Relaxed structures: Fd-3m PrPt2(111) on P-31m Ta2N(0001)

1 cell of PrPt2(111) on 1 of Ta2N(0001), with [1-10] along [11-20]; the film is strained by −3.9% and −3.9% in the plane and +3.9% along its normal. The learned potential PET-MAD placed the film on the substrate, for up to three pairs of terminations. DFT then relaxed up to 6 Å on each side of the interface, with the rest of the substrate held and the rest of the film rigid, and the same atoms of each slab alone.

The interface (9 N, 6 Pr, 12 Pt and 18 Ta atoms), relaxed in r2SCAN+rVV10:
45
Lattice="5.2791 0 0 -2.6396 4.5719 0 0 0 43.2" pbc="T T F"
N 2.641 1.526 7.266
N 0.004 3.047 7.263
Ta 1.799 0.001 8.212
Ta -0.899 1.562 8.213
Ta 1.743 3.018 8.211
N 0.003 0.003 9.444
Ta 0.882 1.527 10.63
Ta 3.521 3.045 10.627
Ta 0.879 4.571 10.627
N 2.64 1.526 11.867
N 0 3.049 11.867
Ta 1.76 0 13.12
Ta -0.88 1.524 13.12
Ta 1.76 3.048 13.12
N 0 0 14.333
Ta 3.519 0.004 15.544
Ta 0.885 1.528 15.537
Ta -1.758 3.051 15.542
N 2.642 1.526 16.788
N 0.002 3.05 16.792
Ta 1.756 0.008 18.032
Ta -0.873 1.517 18.029
Ta 1.77 3.052 18.029
N 0 0.003 19.229
Ta 0.884 1.568 20.431
Ta -1.726 3.025 20.418
Ta 0.833 4.545 20.416
Pt 2.646 1.533 22.476
Pr 0.006 3.071 23.235
Pt 1.329 0.771 24.942
Pt 3.967 0.787 24.944
Pt 2.635 3.063 24.936
Pr 0.005 3.062 26.594
Pt 0.01 0.01 27.243
Pr 2.655 1.531 27.837
Pt 0.02 1.528 29.549
Pt -1.298 3.813 29.537
Pt 1.344 3.812 29.547
Pr 2.655 1.53 31.262
Pt 0.014 3.058 31.867
Pr 0.022 0.009 32.493
Pt 1.345 2.278 34.247
Pt 2.678 0.01 34.261
Pt -1.303 2.3 34.267
Pr 0.009 0.016 35.841

The strained slab of Fd-3m PrPt2(111) alone (6 Pr and 12 Pt atoms), relaxed in r2SCAN+rVV10:
18
Lattice="5.2791 0 0 -2.6396 4.5719 0 0 0 26.88" pbc="T T F"
Pt 2.653 1.542 6.892
Pr 0.03 3.057 7.222
Pt 1.339 0.777 9.16
Pt 3.971 0.787 9.161
Pt 2.645 3.061 9.161
Pr 0.007 3.069 10.755
Pt 0.015 0.017 11.44
Pr 2.659 1.537 12.055
Pt -1.301 3.824 13.738
Pt 1.34 3.822 13.748
Pt 0.017 1.538 13.75
Pr 2.652 1.54 15.463
Pt 0.011 3.068 16.068
Pr 0.018 0.019 16.695
Pt 1.342 2.289 18.448
Pt 2.675 0.021 18.462
Pt -1.306 2.31 18.468
Pr 0.006 0.027 20.042

The interface (9 N, 6 Pr, 12 Pt and 18 Ta atoms), relaxed in r2SCAN+rVV10:
45
Lattice="5.2791 0 0 -2.6396 4.5719 0 0 0 43.2" pbc="T T F"
N 2.642 1.527 7.238
Ta 1.798 0.024 8.204
Ta 4.363 1.557 8.209
Ta 1.758 3.008 8.2
N 0.003 0.004 9.412
Ta 3.515 0 10.587
Ta 0.887 1.527 10.592
Ta 3.519 3.042 10.585
N 2.642 1.526 11.837
N -0.001 3.049 11.833
Ta 1.76 0 13.083
Ta -0.88 1.524 13.083
Ta 1.76 3.048 13.083
N 0 0 14.296
Ta 3.519 0 15.509
Ta 0.88 1.524 15.509
Ta -1.76 3.048 15.509
N 2.643 1.522 16.751
N -0.001 3.047 16.76
Ta 1.769 0.001 18.009
Ta -0.878 1.529 18.01
Ta 1.756 3.05 17.999
N -2.633 4.571 19.169
Ta 0.851 1.544 20.435
Ta -1.722 3.049 20.396
Ta 0.889 4.514 20.419
N -0.007 3.04 21.401
Pt 0.066 0.003 22.601
Pr 2.737 1.534 23.231
Pt 0.118 1.531 24.975
Pt -1.244 3.794 24.973
Pt 1.398 3.841 24.986
Pr 2.724 1.526 26.625
Pt 0.081 3.048 27.283
Pr -2.549 4.568 27.878
Pt -1.224 2.277 29.584
Pt 1.414 2.278 29.575
Pt 0.093 4.565 29.586
Pr -2.552 4.567 31.299
Pt 2.726 1.523 31.904
Pr 0.094 3.046 32.531
Pt 4.057 0.743 34.284
Pt 1.409 0.765 34.304
Pt 2.751 3.047 34.298
Pr 0.081 3.053 35.878

The interface (9 N, 6 Pr, 12 Pt and 18 Ta atoms), relaxed in r2SCAN+rVV10:
45
Lattice="5.2791 0 0 -2.6396 4.5719 0 0 0 40.96" pbc="T T F"
N 2.641 1.526 6.677
N 0.004 3.047 6.674
Ta 1.799 0.001 7.622
Ta -0.899 1.562 7.623
Ta 1.743 3.018 7.621
N 0.003 0.003 8.854
Ta 0.882 1.527 10.041
Ta 3.521 3.045 10.037
Ta 0.879 4.571 10.038
N 2.64 1.526 11.278
N 0 3.049 11.277
Ta 1.76 0 12.531
Ta -0.88 1.524 12.531
Ta 1.76 3.048 12.531
N 0 0 13.743
Ta 0.885 1.53 14.948
Ta 3.519 3.047 14.949
Ta 3.52 0.001 14.954
N 2.633 1.527 16.201
N 0 3.052 16.201
Ta 1.753 0.002 17.446
Ta -0.876 1.516 17.426
Ta 1.759 3.05 17.454
N 5.265 0.017 18.651
Ta 3.403 0.048 19.823
Ta 0.877 1.65 19.817
Ta -1.698 3.032 19.857
Pt 2.524 1.86 22.026
Pr -0.125 0.333 22.428
Pr -0.128 3.365 23.187
Pt 1.175 1.034 25.006
Pt 3.785 1.107 24.996
Pt 2.425 3.328 24.979
Pr -0.174 3.344 26.638
Pt 5.107 0.291 27.308
Pr 2.47 1.815 27.908
Pt -0.171 1.815 29.614
Pt -1.489 4.1 29.602
Pt 1.153 4.098 29.612
Pr 2.464 1.817 31.365
Pt -0.176 3.343 31.891
Pr 5.105 0.295 32.921
Pt 2.469 0.313 34.198
Pt 1.163 2.575 34.198
Pt 3.778 2.575 34.201

The strained slab of Fd-3m PrPt2(111) alone (6 Pr and 12 Pt atoms), relaxed in r2SCAN+rVV10:
18
Lattice="5.2791 0 0 -2.6396 4.5719 0 0 0 25.6" pbc="T T F"
Pr 5.066 0.25 6.775
Pt 2.422 1.777 7.419
Pr -0.196 3.288 8.122
Pt 3.773 0.997 9.731
Pt 1.128 0.997 9.767
Pt 2.45 3.287 9.767
Pr -0.197 3.289 11.485
Pt 5.082 0.241 12.088
Pr 2.45 1.76 12.692
Pt -0.19 1.759 14.398
Pt -1.508 4.045 14.386
Pt 1.134 4.043 14.396
Pr 2.445 1.762 16.149
Pt -0.196 3.288 16.675
Pr 5.086 0.24 17.705
Pt 2.449 0.258 18.982
Pt 1.143 2.52 18.982
Pt 3.759 2.52 18.985
